Relaxed surfaces of In3RhNi2 (Cmmm)

Miller indices refer to the conventional cell with roughly a = 5.4 Å, b = 9.2 Å, c = 4.4 Å. A slab's termination, or an adsorbate's site, needn't be the most stable one. Unless it was free, the lattice is the bulk crystal's, which may come from another functional.

A (110) slab (18 In, 12 Ni and 6 Rh atoms), relaxed in r2SCAN:
36
Lattice="5.413 0 0 0 8.6491 0 0 0 28.1508" pbc="T T F"
In 2.682 0 7.158
Ni 5.267 0 7.38
In 5.328 2.272 8.634
In 5.328 6.378 8.634
Rh 1.288 0 9.404
Ni 4.034 0 9.445
Rh 1.257 4.325 9.617
Ni 4.07 4.325 9.698
In 2.688 2.143 10.192
In 2.688 6.506 10.192
In 0.025 0 11.719
Ni 2.73 0 11.738
Ni 2.736 4.325 11.759
In 0.049 4.325 11.911
In 2.741 2.173 13.294
In 2.741 6.476 13.294
Ni 1.407 0 13.998
Rh 4.154 0 14.008
Rh 4.106 4.325 14.143
Ni 1.441 4.325 14.153
In 0.106 2.152 14.857
In 0.106 6.498 14.857
In 2.798 0 16.24
Ni 0.112 0 16.392
Ni 0.118 4.325 16.413
In 2.822 4.325 16.432
In 0.159 2.181 17.959
In 0.159 6.468 17.959
Rh 1.59 0 18.533
Ni 4.19 0 18.452
Rh 1.56 4.325 18.747
Ni 4.227 4.325 18.706
In 2.933 2.053 19.517
In 2.933 6.596 19.517
Ni 2.993 4.325 20.771
In 0.165 4.325 20.993

A (010) slab (18 In, 12 Ni and 6 Rh atoms), relaxed in r2SCAN:
36
Lattice="5.2703 0 0 0 8.6491 0 0 0 28.5249" pbc="T T F"
In 0 0 7.29
Rh 2.635 0 7.317
In 2.635 2.273 8.653
In 2.635 6.376 8.653
Ni 1.356 0 9.536
Ni 3.914 0 9.536
Ni 1.441 4.325 9.726
Ni 3.829 4.325 9.726
In 0 2.163 10.252
In 0 6.486 10.252
Rh 0 0 11.861
In 2.635 0 11.874
Rh 0 4.325 11.871
In 2.635 4.325 12.081
In 0 2.163 13.479
In 0 6.486 13.479
Ni 1.349 0 14.202
Ni 3.921 0 14.202
Ni 1.286 4.325 14.323
Ni 3.984 4.325 14.323
In 2.635 2.161 15.046
In 2.635 6.488 15.046
In 0 0 16.444
Rh 2.635 0 16.654
In 0 4.325 16.651
Rh 2.635 4.325 16.664
In 2.635 2.162 18.273
In 2.635 6.487 18.273
Ni 1.194 0 18.799
Ni 4.076 0 18.799
Ni 1.279 4.325 18.989
Ni 3.992 4.325 18.989
In 0 2.052 19.872
In 0 6.597 19.872
Rh 0 4.325 21.208
In 2.635 4.325 21.235

A (041) slab (15 In, 10 Ni and 5 Rh atoms), relaxed in r2SCAN:
30
Lattice="5.2703 0 0 -2.6351 9.8572 0 0 0 23.3502" pbc="T T F"
In -0.001 1.134 7.113
In 0 8.348 7.584
Rh 2.635 8.396 7.604
In 2.636 5.698 7.666
Ni 1.407 3.402 7.752
Ni 3.863 3.403 7.753
In 0.002 4.992 9.224
Rh 0 2.296 9.564
Ni -1.353 7.188 9.593
Ni 1.354 7.188 9.594
In 2.635 2.2 9.698
In 2.635 9.487 9.988
In 0.001 8.715 11.317
Ni 1.318 1.134 11.675
Ni 3.953 1.134 11.675
Rh 0 6.063 11.675
In 2.635 6.063 11.675
In -0.001 3.41 12.033
In 2.635 2.638 13.362
In 0 0.068 13.652
Ni 1.353 4.937 13.757
Ni 3.916 4.937 13.756
Rh 0 9.83 13.786
In -0.002 7.133 14.126
Ni -1.407 8.723 15.598
Ni 1.407 8.722 15.597
Rh 2.635 3.729 15.746
In 2.635 6.427 15.684
In 0 3.777 15.766
In 2.637 1.134 16.237

A (221) slab (18 In, 12 Ni and 6 Rh atoms), relaxed in r2SCAN:
36
Lattice="5.413 0 0 -2.5656 9.798 0 0 0 25.1665" pbc="T T F"
In 0.155 8.549 7.135
In 2.746 6.12 7.497
Rh 4.145 0.978 7.649
Ni 0.129 6.062 7.643
In 0.094 3.31 7.724
Ni 1.352 0.974 7.772
In 2.758 2.63 9.155
Rh 4.11 4.908 9.44
Ni 1.423 4.888 9.479
Ni 0.118 9.765 9.553
In 2.798 9.689 9.652
In 0.115 7.145 9.965
In 2.762 6.429 11.25
In -0.019 3.801 11.458
Ni 2.686 3.816 11.51
Rh -1.248 8.687 11.643
Ni 1.4 8.679 11.646
In 2.675 1.191 11.902
In -0.11 0.463 13.264
Rh 1.248 2.765 13.523
Ni 4.013 2.773 13.521
Ni 2.727 7.637 13.657
In 0.019 7.652 13.708
In 2.651 5.024 13.917
In -0.115 4.307 15.201
In 2.615 1.764 15.515
Ni -0.118 1.687 15.614
Rh 1.303 6.544 15.726
Ni -1.423 6.564 15.687
In 2.655 8.823 16.011
Ni 1.213 0.68 17.394
In -0.094 8.143 17.442
Rh 3.834 0.676 17.518
Ni -0.129 5.391 17.524
In 2.667 5.332 17.67
In -0.155 2.904 18.031
